Relaxed structures from a DFT study of an N vacancy near the interface of h-BN on monolayer WSe2

They can include metastable forms and reference structures, such as a clean host or a free molecule. Learned potentials proposed many of the starting structures, and made any amorphous part.

A reaction's end (B84H2N83Se32W16, charge +1), relaxed in r2SCAN+rVV10:
217
Lattice="13.1978 0 0 0 11.4296 0 0 0 16.7688" pbc="T T T"
Se 8.188 1.425 1.547
Se 11.494 1.422 1.546
Se 6.536 4.283 1.544
Se 9.843 4.284 1.544
Se 13.15 4.283 1.544
Se 1.597 7.145 1.548
Se 4.886 7.147 1.549
Se 8.187 7.144 1.545
Se 11.494 7.147 1.544
Se 6.536 10.006 1.547
Se 9.845 10.007 1.541
Se 13.15 10.004 1.548
Se 1.596 1.431 1.556
Se 4.887 1.428 1.555
Se 3.244 4.284 1.555
Se 3.244 10.004 1.555
W 3.243 0.476 3.223
W 6.54 0.476 3.217
W 9.843 0.477 3.213
W 13.144 0.476 3.217
W 1.595 3.334 3.22
W 4.894 3.333 3.22
W 8.185 3.331 3.204
W 11.502 3.328 3.204
W 3.243 6.191 3.218
W 6.534 6.187 3.206
W 9.844 6.193 3.207
W 13.149 6.188 3.206
W 1.596 9.048 3.218
W 4.894 9.05 3.218
W 8.193 9.061 3.203
W 11.496 9.058 3.205
Se 9.844 4.267 4.85
Se 1.592 1.43 4.885
Se 4.892 1.428 4.886
Se 8.191 1.431 4.878
Se 11.491 1.429 4.878
Se 3.244 4.286 4.885
Se 6.545 4.287 4.88
Se 13.14 4.288 4.879
Se 1.591 7.14 4.881
Se 4.891 7.144 4.88
Se 8.174 7.159 4.851
Se 11.508 7.155 4.856
Se 3.244 9.999 4.885
Se 6.545 10.002 4.881
Se 9.844 10.002 4.877
Se 13.142 10.001 4.881
H 9.672 6.517 6.574
H 9.928 5.824 6.721
N 3.942 0.397 8.348
B 2.525 0.124 8.362
B 9.128 0.118 8.439
N 10.536 0.406 8.419
B 0.168 0.942 8.394
B 6.768 0.94 8.41
N 1.579 1.214 8.388
N 8.186 1.212 8.45
B 4.413 1.76 8.36
B 11.01 1.767 8.437
N 5.837 2.038 8.388
N 12.415 2.038 8.412
B 2.048 2.575 8.373
N 3.467 2.848 8.358
B 6.304 3.396 8.42
B 12.879 3.394 8.42
N 1.094 3.667 8.383
B 3.941 4.205 8.375
N 5.367 4.479 8.403
B 1.582 5.021 8.386
N 2.998 5.293 8.378
B 5.842 5.829 8.436
N 0.633 6.109 8.411
B 3.477 6.651 8.39
N 4.901 6.918 8.42
B 1.114 7.471 8.396
N 2.53 7.739 8.376
B 5.357 8.284 8.404
N 0.16 8.551 8.409
N 6.776 8.553 8.435
B 2.998 9.102 8.362
N 4.416 9.372 8.362
N 11.008 9.372 8.45
B 0.637 9.918 8.383
B 7.242 9.92 8.425
N 2.051 10.19 8.36
N 8.659 10.182 8.449
B 4.884 10.736 8.362
B 11.481 10.742 8.413
N 6.301 11.009 8.39
N 12.891 11.011 8.39
B 8.652 2.56 8.479
N 10.055 2.879 8.491
N 7.746 3.679 8.479
B 10.516 4.217 8.542
N 11.906 4.499 8.481
B 8.209 5.015 8.541
B 12.429 5.843 8.482
N 7.292 6.096 8.49
B 10.067 6.646 8.541
N 11.46 6.902 8.542
B 7.712 7.476 8.501
B 11.946 8.285 8.47
B 9.603 9.096 8.49
N 9.128 7.712 8.559
N 2.524 0.126 11.637
B 3.938 0.398 11.643
B 1.582 1.214 11.646
N 4.41 1.758 11.641
N 2.053 2.575 11.642
B 3.467 2.847 11.646
N 3.939 4.208 11.646
N 3.467 6.657 11.648
N 2.996 9.106 11.642
B 4.409 9.379 11.65
B 2.053 10.195 11.646
N 4.881 10.739 11.644
N 9.123 0.125 11.673
B 10.537 0.397 11.677
N 0.167 0.942 11.65
N 6.766 0.942 11.657
B 8.179 1.212 11.674
N 11.008 1.758 11.669
B 5.823 2.03 11.657
B 12.424 2.03 11.666
N 8.652 2.575 11.669
B 10.066 2.845 11.679
N 6.296 3.391 11.659
N 12.894 3.391 11.66
B 1.112 3.663 11.655
B 7.708 3.662 11.675
N 10.537 4.207 11.668
B 5.352 4.48 11.66
B 11.954 4.479 11.676
N 1.582 5.024 11.651
N 8.181 5.024 11.669
B 2.997 5.297 11.652
B 9.595 5.296 11.685
N 5.824 5.84 11.661
N 12.423 5.84 11.669
B 0.641 6.113 11.665
B 7.236 6.114 11.679
N 10.066 6.656 11.677
B 4.88 6.93 11.66
B 11.482 6.93 11.683
N 1.111 7.473 11.655
N 7.709 7.473 11.678
B 2.525 7.746 11.651
B 9.122 7.747 11.688
N 5.352 8.29 11.656
N 11.952 8.289 11.673
B 0.169 8.562 11.665
B 6.765 8.563 11.674
N 9.594 9.106 11.682
B 11.009 9.378 11.682
N 0.639 9.922 11.651
N 7.238 9.922 11.667
B 8.651 10.195 11.681
N 11.48 10.738 11.669
B 6.294 11.011 11.66
B 12.895 11.011 11.661
B 2.526 0.122 14.893
B 9.125 0.122 14.902
N 3.94 0.394 14.908
N 10.539 0.394 14.917
B 0.171 0.939 14.89
B 6.769 0.939 14.892
N 1.584 1.21 14.87
N 8.183 1.21 14.876
B 4.412 1.754 14.907
B 11.012 1.754 14.914
N 5.827 2.027 14.9
N 12.426 2.027 14.902
B 2.056 2.57 14.895
B 8.654 2.57 14.903
N 3.469 2.843 14.905
N 10.069 2.843 14.914
B 6.297 3.387 14.909
B 12.897 3.387 14.909
N 1.113 3.659 14.909
N 7.712 3.659 14.915
B 3.94 4.204 14.904
B 10.539 4.204 14.911
N 5.354 4.476 14.903
N 11.953 4.476 14.907
B 1.584 5.02 14.91
B 8.183 5.02 14.917
N 2.998 5.293 14.898
N 9.597 5.293 14.904
B 5.825 5.837 14.898
B 12.425 5.837 14.9
N 0.641 6.108 14.912
N 7.24 6.108 14.915
B 3.47 6.653 14.888
B 10.069 6.654 14.896
N 4.884 6.925 14.872
N 11.482 6.925 14.876
B 1.113 7.469 14.909
B 7.712 7.469 14.916
N 2.528 7.742 14.898
N 9.127 7.742 14.907
B 5.355 8.285 14.899
B 11.954 8.285 14.903
N 0.17 8.557 14.911
N 6.769 8.557 14.914
B 2.998 9.102 14.905
B 9.597 9.103 14.915
N 4.413 9.374 14.91
N 11.012 9.374 14.918
B 0.641 9.919 14.906
B 7.24 9.919 14.911
N 2.055 10.191 14.901
N 8.653 10.191 14.911
B 4.883 10.735 14.91
B 11.483 10.735 14.917
N 6.297 11.008 14.901
N 12.896 11.008 14.901

A reaction's end (B84H2N83Se32W16, charge +1), relaxed in r2SCAN+rVV10:
217
Lattice="13.1978 0 0 0 11.4296 0 0 0 16.7688" pbc="T T T"
Se 0.111 0.833 1.56
Se 3.408 0.835 1.571
Se 6.703 0.84 1.573
Se 10.001 0.833 1.564
Se 1.768 3.697 1.565
Se 5.056 3.695 1.574
Se 8.353 3.696 1.57
Se 11.655 3.693 1.562
Se 0.107 6.551 1.569
Se 3.408 6.554 1.576
Se 6.701 6.551 1.576
Se 10.001 6.556 1.568
Se 1.759 9.404 1.57
Se 5.058 9.408 1.576
Se 8.349 9.41 1.569
Se 11.659 9.409 1.566
W 0.119 2.736 3.22
W 3.409 2.74 3.237
W 6.706 2.743 3.238
W 10.003 2.737 3.227
W 1.757 5.599 3.237
W 5.055 5.598 3.243
W 8.355 5.6 3.237
W 11.653 5.602 3.231
W 0.109 8.456 3.234
W 3.407 8.457 3.241
W 6.707 8.456 3.241
W 10.005 8.465 3.229
W 1.757 11.311 3.233
W 5.057 11.314 3.24
W 8.354 11.314 3.235
W 11.657 11.316 3.228
Se 0.108 0.839 4.893
Se 3.403 0.835 4.901
Se 6.706 0.839 4.903
Se 10.007 0.835 4.895
Se 1.757 3.69 4.897
Se 5.055 3.691 4.905
Se 8.359 3.691 4.9
Se 11.665 3.68 4.867
Se 0.102 6.551 4.899
Se 3.403 6.553 4.905
Se 6.706 6.55 4.907
Se 10.002 6.568 4.889
Se 1.754 9.408 4.902
Se 5.057 9.409 4.905
Se 8.357 9.411 4.902
Se 11.657 9.413 4.895
H 10.419 5.021 7.088
B 11.078 4.264 7.736
N 10.525 3.002 8.119
N 12.403 4.627 8.134
B 11.461 1.914 8.286
N 12.868 2.191 8.304
B 9.123 2.768 8.294
B 0.149 3.546 8.304
B 12.844 5.979 8.303
B 2.958 0.304 8.374
B 9.559 0.323 8.364
N 4.375 0.591 8.38
N 10.975 0.567 8.38
B 0.61 1.105 8.355
B 7.208 1.146 8.374
N 2.019 1.389 8.369
N 8.624 1.422 8.35
B 4.853 1.952 8.373
N 6.277 2.243 8.371
B 2.493 2.748 8.389
N 3.907 3.033 8.377
B 6.744 3.6 8.407
N 1.549 3.834 8.406
B 4.369 4.393 8.383
N 5.794 4.678 8.401
B 2.009 5.195 8.383
N 3.423 5.477 8.381
B 6.222 6.043 8.412
N 1.05 6.277 8.372
B 3.88 6.842 8.375
N 5.295 7.126 8.382
N 11.857 7.051 8.441
B 1.524 7.64 8.38
N 2.936 7.925 8.376
B 5.76 8.491 8.399
B 12.359 8.451 8.422
N 0.571 8.719 8.381
N 7.177 8.772 8.408
B 3.413 9.288 8.385
B 10.015 9.322 8.435
N 11.427 9.544 8.442
N 4.827 9.573 8.407
B 1.06 10.087 8.377
B 7.659 10.133 8.393
N 2.474 10.371 8.374
N 9.075 10.396 8.391
B 5.309 10.934 8.394
B 11.914 10.908 8.405
N 0.125 11.175 8.381
N 6.726 11.217 8.389
N 8.203 3.895 8.451
N 7.651 6.334 8.49
B 8.1 7.703 8.471
N 9.52 7.951 8.49
B 8.519 5.256 8.583
B 10.464 6.937 8.572
H 9.803 5.734 8.921
N 2.95 0.315 11.638
N 9.549 0.315 11.638
B 4.364 0.587 11.647
B 10.963 0.587 11.633
N 0.594 1.131 11.623
N 7.192 1.131 11.642
B 2.008 1.403 11.633
B 8.606 1.402 11.64
N 4.836 1.948 11.643
N 11.434 1.948 11.61
B 6.249 2.218 11.648
B 12.849 2.219 11.616
N 2.479 2.764 11.63
N 9.078 2.764 11.626
B 3.893 3.036 11.644
B 10.492 3.035 11.619
N 0.122 3.58 11.609
N 6.721 3.58 11.645
B 8.134 3.849 11.646
B 1.537 3.852 11.627
N 4.365 4.397 11.646
N 10.963 4.397 11.611
B 12.379 4.668 11.619
N 2.008 5.213 11.632
N 8.607 5.213 11.635
B 3.422 5.486 11.648
B 10.023 5.483 11.647
N 12.849 6.029 11.627
B 1.067 6.302 11.638
N 10.492 6.846 11.636
B 11.91 7.118 11.647
N 1.537 7.662 11.641
N 12.378 8.478 11.646
B 0.596 8.751 11.648
N 3.422 9.295 11.647
N 1.065 10.111 11.64
B 2.479 10.384 11.645
N 5.307 10.928 11.648
N 11.906 10.928 11.637
B 0.123 11.2 11.637
B 5.777 4.668 11.658
N 6.25 6.03 11.659
B 7.662 6.303 11.667
N 3.893 6.846 11.65
B 5.306 7.119 11.663
N 8.135 7.662 11.663
B 2.951 7.935 11.65
B 9.549 7.937 11.667
N 5.779 8.479 11.659
B 7.191 8.753 11.668
N 10.02 9.295 11.658
B 4.835 9.568 11.656
B 11.436 9.568 11.656
N 7.664 10.111 11.656
B 9.077 10.385 11.658
B 6.72 11.2 11.654
B 2.955 0.311 14.905
B 9.554 0.311 14.904
N 4.37 0.583 14.901
N 10.969 0.583 14.891
B 0.598 1.127 14.901
B 7.197 1.127 14.911
N 2.012 1.399 14.904
N 8.611 1.4 14.907
B 4.84 1.943 14.913
B 11.439 1.943 14.9
N 6.254 2.216 14.913
N 12.853 2.216 14.899
B 2.482 2.76 14.895
B 9.082 2.76 14.893
N 3.897 3.032 14.911
N 10.496 3.032 14.899
B 0.127 3.576 14.886
B 6.726 3.577 14.899
N 1.54 3.849 14.867
N 8.139 3.849 14.871
B 4.369 4.392 14.91
B 10.968 4.392 14.897
N 5.783 4.665 14.908
N 12.382 4.665 14.892
B 2.012 5.208 14.887
B 8.611 5.208 14.889
N 3.426 5.48 14.901
N 10.025 5.48 14.891
B 6.254 6.026 14.913
B 12.854 6.026 14.899
N 1.07 6.297 14.894
N 7.669 6.297 14.902
B 3.897 6.841 14.915
B 10.496 6.842 14.907
N 5.311 7.114 14.918
N 11.91 7.114 14.905
B 1.541 7.658 14.911
B 8.14 7.658 14.917
N 2.955 7.931 14.916
N 9.554 7.931 14.913
B 5.782 8.475 14.908
B 12.381 8.475 14.897
N 0.597 8.746 14.91
N 7.196 8.746 14.919
B 3.426 9.291 14.902
B 10.026 9.292 14.899
N 4.84 9.563 14.881
N 11.439 9.563 14.871
B 1.07 10.107 14.905
B 7.668 10.107 14.913
N 2.484 10.38 14.905
N 9.083 10.38 14.906
B 5.311 10.923 14.895
B 11.911 10.923 14.885
N 0.127 11.195 14.892
N 6.726 11.195 14.904

A reaction's end (B84H2N83Se32W16, charge +1), relaxed in r2SCAN+rVV10:
217
Lattice="13.1978 0 0 0 11.4296 0 0 0 16.7688" pbc="T T T"
Se 1.066 2.278 1.542
Se 4.368 2.277 1.543
Se 7.662 2.28 1.549
Se 10.969 2.281 1.548
Se 2.712 5.135 1.543
Se 6.013 5.137 1.548
Se 12.612 5.139 1.548
Se 1.07 7.994 1.543
Se 4.363 7.994 1.542
Se 7.669 7.994 1.548
Se 10.962 7.995 1.547
Se 2.714 10.854 1.543
Se 6.01 10.852 1.544
Se 9.313 10.857 1.545
Se 12.612 10.851 1.543
Se 9.31 5.135 1.558
W 2.717 1.328 3.209
W 6.013 1.324 3.21
W 9.317 1.329 3.21
W 12.619 1.325 3.209
W 1.066 4.182 3.208
W 4.362 4.182 3.208
W 7.659 4.182 3.216
W 10.967 4.184 3.215
W 2.717 7.04 3.208
W 6.013 7.044 3.208
W 9.316 7.044 3.214
W 12.618 7.045 3.208
W 1.067 9.9 3.208
W 4.362 9.899 3.208
W 7.664 9.904 3.208
W 10.963 9.903 3.208
Se 1.067 2.278 4.875
Se 4.366 2.278 4.875
Se 7.662 2.273 4.874
Se 10.972 2.275 4.872
Se 2.712 5.135 4.873
Se 6.005 5.139 4.869
Se 9.311 5.136 4.877
Se 12.62 5.142 4.87
Se 1.071 7.995 4.873
Se 4.362 7.995 4.873
Se 7.663 7.998 4.866
Se 10.968 8 4.869
Se 6.009 10.85 4.873
Se 2.714 10.853 4.874
Se 9.313 10.855 4.871
Se 12.613 10.851 4.873
N 7.401 5.895 8.049
N 9.251 7.499 8.042
B 8.325 4.814 8.056
B 10.188 6.43 8.061
B 7.828 7.271 8.084
B 8.776 2.358 8.237
N 10.177 2.68 8.234
N 7.87 3.479 8.182
B 10.641 4.019 8.163
N 12.031 4.287 8.227
B 5.96 5.623 8.189
B 12.552 5.63 8.234
N 11.574 6.689 8.182
N 6.897 8.346 8.231
B 9.724 8.885 8.184
N 4.066 0.19 8.343
N 10.659 0.2 8.297
B 0.29 0.732 8.338
B 6.892 0.732 8.32
N 1.702 1.005 8.342
N 8.311 1.007 8.294
B 4.536 1.553 8.336
B 11.132 1.562 8.281
N 5.961 1.831 8.307
N 12.538 1.828 8.299
B 2.171 2.367 8.343
B 6.427 3.191 8.252
B 13.003 3.183 8.287
N 1.217 3.459 8.325
B 4.064 3.997 8.333
N 5.489 4.272 8.269
B 1.705 4.813 8.331
N 0.754 5.9 8.301
B 3.597 6.442 8.315
N 5.021 6.711 8.257
B 1.234 7.263 8.319
N 2.65 7.53 8.324
B 5.478 8.078 8.271
B 12.064 8.077 8.257
N 0.277 8.342 8.328
B 3.12 8.894 8.334
N 4.538 9.165 8.325
N 11.128 9.163 8.256
B 7.365 9.711 8.286
N 8.782 9.971 8.263
B 5.008 10.529 8.342
B 11.603 10.534 8.312
N 6.426 10.8 8.349
B 2.648 11.344 8.347
B 9.251 11.339 8.289
N 3.589 2.64 8.351
N 3.121 5.084 8.351
B 0.757 9.709 8.353
N 2.173 9.98 8.353
N 13.013 10.801 8.36
H 8.812 5.583 9.95
H 9.405 6.028 9.955
B 4.1 0.15 11.595
B 10.697 0.15 11.634
N 0.327 0.696 11.594
N 6.928 0.694 11.626
B 1.742 0.967 11.592
N 4.572 1.511 11.6
N 11.167 1.513 11.641
B 5.986 1.782 11.641
B 12.583 1.784 11.629
N 2.213 2.328 11.591
B 3.629 2.6 11.605
N 13.052 3.146 11.638
B 1.271 3.417 11.615
N 4.101 3.961 11.62
N 1.742 4.777 11.61
B 3.158 5.049 11.616
B 0.8 5.866 11.65
N 3.631 6.409 11.614
N 1.272 7.225 11.62
B 2.687 7.498 11.608
B 0.329 8.314 11.639
N 3.158 8.858 11.594
B 4.573 9.129 11.614
N 0.799 9.674 11.599
B 2.215 9.947 11.593
N 5.043 10.49 11.601
N 11.639 10.49 11.624
B 6.457 10.761 11.624
B 13.055 10.763 11.608
N 2.685 11.308 11.584
N 9.284 11.306 11.631
B 8.341 0.966 11.657
N 8.812 2.327 11.721
B 10.226 2.6 11.732
N 6.458 3.143 11.701
B 5.514 4.231 11.693
B 12.112 4.233 11.732
N 5.988 5.592 11.736
N 12.583 5.594 11.721
B 5.045 6.68 11.669
N 5.517 8.04 11.653
N 12.112 8.041 11.701
B 6.93 8.311 11.717
N 9.756 8.855 11.737
B 11.17 9.13 11.694
N 7.4 9.671 11.657
B 8.813 9.944 11.675
B 7.869 3.413 11.807
N 10.697 3.962 11.81
B 11.643 6.683 11.809
N 7.872 7.223 11.84
B 7.396 5.862 11.876
B 9.287 7.5 11.876
N 8.338 4.769 11.964
B 9.759 5.045 11.963
N 10.235 6.411 11.965
N 4.108 0.143 14.878
N 10.707 0.143 14.919
B 0.338 0.686 14.879
B 6.936 0.686 14.913
N 1.752 0.959 14.871
N 8.35 0.958 14.934
B 4.579 1.503 14.889
B 11.178 1.503 14.922
N 5.993 1.775 14.922
N 12.592 1.775 14.91
B 2.223 2.32 14.873
N 3.636 2.592 14.865
N 10.234 2.592 14.934
B 6.464 3.136 14.947
B 13.065 3.136 14.916
N 1.28 3.409 14.889
B 4.108 3.952 14.884
N 5.522 4.224 14.927
N 12.121 4.223 14.941
B 1.753 4.769 14.891
N 3.167 5.041 14.867
N 0.81 5.858 14.921
B 3.637 6.401 14.901
N 5.051 6.674 14.931
B 1.28 7.219 14.905
N 2.694 7.49 14.901
B 5.522 8.035 14.921
B 12.122 8.035 14.94
N 0.337 8.307 14.89
N 6.935 8.307 14.934
B 3.165 8.851 14.887
N 4.58 9.124 14.891
N 11.179 9.124 14.938
B 0.808 9.667 14.867
B 7.407 9.667 14.913
N 2.222 9.939 14.863
N 8.821 9.938 14.931
B 5.052 10.484 14.881
B 11.651 10.484 14.904
N 6.466 10.756 14.877
N 13.064 10.756 14.858
B 2.694 11.3 14.87
B 9.293 11.299 14.929
B 8.821 2.32 14.951
N 7.879 3.409 14.975
B 10.707 3.952 14.954
B 8.351 4.769 14.99
N 9.766 5.041 14.978
B 5.993 5.585 14.958
B 12.594 5.585 14.953
N 7.407 5.858 15.001
B 10.237 6.402 14.997
N 11.652 6.674 14.981
B 7.878 7.219 14.989
N 9.293 7.491 15.008
B 9.765 8.851 14.966

A reaction's end (B84H2N83Se32W16, charge +1), relaxed in r2SCAN+rVV10:
217
Lattice="13.1978 0 0 0 11.4296 0 0 0 16.7688" pbc="T T T"
Se 2.079 1.817 1.559
Se 5.377 1.812 1.557
Se 8.68 1.816 1.56
Se 11.977 1.812 1.562
Se 0.429 4.677 1.561
Se 3.731 4.673 1.558
Se 7.028 4.678 1.561
Se 10.333 4.676 1.566
Se 2.076 7.528 1.564
Se 5.38 7.534 1.563
Se 8.678 7.532 1.569
Se 11.978 7.535 1.569
Se 0.431 10.385 1.565
Se 3.728 10.388 1.56
Se 7.033 10.385 1.563
Se 10.328 10.387 1.567
W 0.433 0.862 3.226
W 3.728 0.863 3.224
W 7.028 0.863 3.224
W 10.328 0.863 3.228
W 2.081 3.722 3.224
W 5.378 3.718 3.221
W 8.679 3.721 3.223
W 11.985 3.718 3.226
W 0.429 6.578 3.232
W 3.731 6.578 3.226
W 7.029 6.583 3.23
W 10.33 6.584 3.233
W 2.082 9.434 3.228
W 5.38 9.439 3.227
W 8.68 9.436 3.234
W 11.98 9.437 3.235
Se 2.081 1.818 4.889
Se 5.375 1.814 4.887
Se 8.675 1.816 4.886
Se 11.979 1.812 4.889
Se 0.433 4.673 4.892
Se 3.732 4.671 4.887
Se 7.026 4.674 4.881
Se 10.332 4.67 4.882
Se 2.08 7.529 4.892
Se 5.376 7.535 4.892
Se 8.676 7.532 4.902
Se 11.979 7.532 4.902
Se 0.436 10.389 4.894
Se 3.728 10.391 4.892
Se 7.028 10.39 4.893
Se 10.328 10.391 4.898
H 9.272 4.854 7.652
B 10.371 4.01 8.065
B 7.933 4.844 8.069
B 8.454 2.425 8.228
N 9.866 2.725 8.192
N 7.525 3.523 8.206
N 11.711 4.415 8.212
N 7.13 5.991 8.22
B 2.346 0.026 8.34
B 8.947 0.012 8.327
N 3.759 0.292 8.345
N 10.359 0.297 8.331
B 13.189 0.851 8.348
N 1.4 1.12 8.345
N 7.994 1.091 8.319
B 10.836 1.638 8.296
N 12.233 1.945 8.33
B 1.863 2.481 8.334
N 3.281 2.749 8.333
B 6.092 3.264 8.3
B 12.695 3.302 8.29
N 0.908 3.574 8.32
B 3.755 4.106 8.318
N 5.184 4.372 8.287
B 1.396 4.931 8.322
N 2.814 5.194 8.33
B 5.667 5.725 8.279
N 0.448 6.017 8.338
B 3.3 6.55 8.349
N 4.729 6.811 8.331
B 5.189 8.177 8.332
N 6.61 8.441 8.346
N 0.003 8.472 8.345
B 2.826 9 8.35
N 4.243 9.263 8.339
B 0.472 9.832 8.34
N 1.884 10.094 8.335
N 8.48 10.089 8.343
B 4.702 10.627 8.349
B 6.576 0.821 8.355
B 4.219 1.651 8.353
N 5.638 1.915 8.368
B 12.231 5.772 8.371
B 0.94 7.378 8.36
B 7.57 7.373 8.385
N 2.357 7.639 8.374
B 11.793 8.215 8.414
B 9.433 9.021 8.42
N 10.843 9.291 8.408
B 7.066 9.81 8.355
B 11.314 10.645 8.361
N 6.117 10.894 8.362
N 12.722 10.922 8.352
N 11.315 6.859 8.545
N 8.966 7.662 8.563
B 9.942 6.674 8.882
H 9.613 5.684 9.458
N 2.376 0.112 11.607
N 8.975 0.112 11.628
B 3.79 0.384 11.608
B 10.389 0.384 11.634
N 0.019 0.929 11.611
N 6.619 0.928 11.606
B 1.434 1.2 11.61
B 8.032 1.2 11.619
N 4.262 1.745 11.598
N 10.86 1.746 11.618
B 5.676 2.016 11.605
B 12.275 2.017 11.623
N 1.905 2.562 11.601
N 8.504 2.562 11.618
B 3.319 2.833 11.602
B 9.918 2.834 11.649
N 6.149 3.378 11.604
N 12.745 3.379 11.626
B 0.963 3.65 11.62
B 7.562 3.65 11.643
N 3.791 4.194 11.598
B 5.205 4.466 11.613
N 1.434 5.011 11.621
B 2.848 5.283 11.614
N 5.678 5.827 11.625
N 3.32 6.643 11.613
B 4.733 6.915 11.626
N 0.962 7.46 11.645
B 2.377 7.732 11.627
N 5.205 8.275 11.628
N 2.848 9.092 11.616
B 4.262 9.364 11.621
N 0.491 9.909 11.633
N 7.09 9.908 11.645
B 1.905 10.181 11.621
N 4.733 10.725 11.612
N 11.332 10.726 11.647
B 6.147 10.997 11.623
B 12.746 10.998 11.634
N 10.389 4.195 11.693
B 11.804 4.467 11.683
N 8.034 5.011 11.69
B 9.447 5.284 11.749
N 12.275 5.827 11.7
B 0.492 6.099 11.659
B 7.09 6.099 11.682
N 7.562 7.459 11.702
N 11.804 8.277 11.709
B 0.021 8.549 11.666
B 6.618 8.548 11.662
N 9.447 9.094 11.708
B 10.861 9.366 11.697
B 8.504 10.181 11.664
N 9.919 6.647 11.803
B 11.335 6.917 11.755
B 8.975 7.734 11.755
B 2.379 0.109 14.89
B 8.978 0.109 14.914
N 3.793 0.381 14.89
N 10.392 0.381 14.917
B 0.022 0.925 14.878
B 6.621 0.925 14.877
N 1.436 1.196 14.874
N 8.035 1.196 14.889
B 4.266 1.742 14.877
B 10.865 1.742 14.902
N 5.679 2.014 14.856
N 12.278 2.014 14.87
B 1.908 2.557 14.884
B 8.507 2.557 14.906
N 3.322 2.83 14.886
N 9.921 2.83 14.918
B 6.15 3.374 14.886
B 12.75 3.373 14.897
N 0.966 3.646 14.892
N 7.565 3.646 14.904
B 3.793 4.191 14.89
B 10.392 4.191 14.928
N 5.208 4.463 14.898
N 11.807 4.462 14.927
B 1.437 5.007 14.901
B 8.035 5.007 14.924
N 2.85 5.28 14.884
N 9.449 5.279 14.928
B 5.678 5.824 14.908
B 12.278 5.823 14.931
N 0.494 6.096 14.921
N 7.093 6.096 14.927
B 3.322 6.64 14.878
B 9.921 6.64 14.923
N 4.736 6.911 14.887
N 11.335 6.911 14.928
B 0.967 7.457 14.906
B 7.565 7.457 14.921
N 2.38 7.729 14.869
N 8.979 7.729 14.909
B 5.207 8.272 14.9
B 11.807 8.272 14.928
N 0.023 8.545 14.922
N 6.622 8.545 14.919
B 2.851 9.089 14.886
B 9.45 9.089 14.922
N 4.265 9.361 14.89
N 10.864 9.361 14.925
B 0.494 9.906 14.908
B 7.093 9.906 14.914
N 1.909 10.178 14.899
N 8.507 10.178 14.924
B 4.736 10.722 14.892
B 11.335 10.722 14.915
N 6.149 10.995 14.889
N 12.749 10.994 14.896
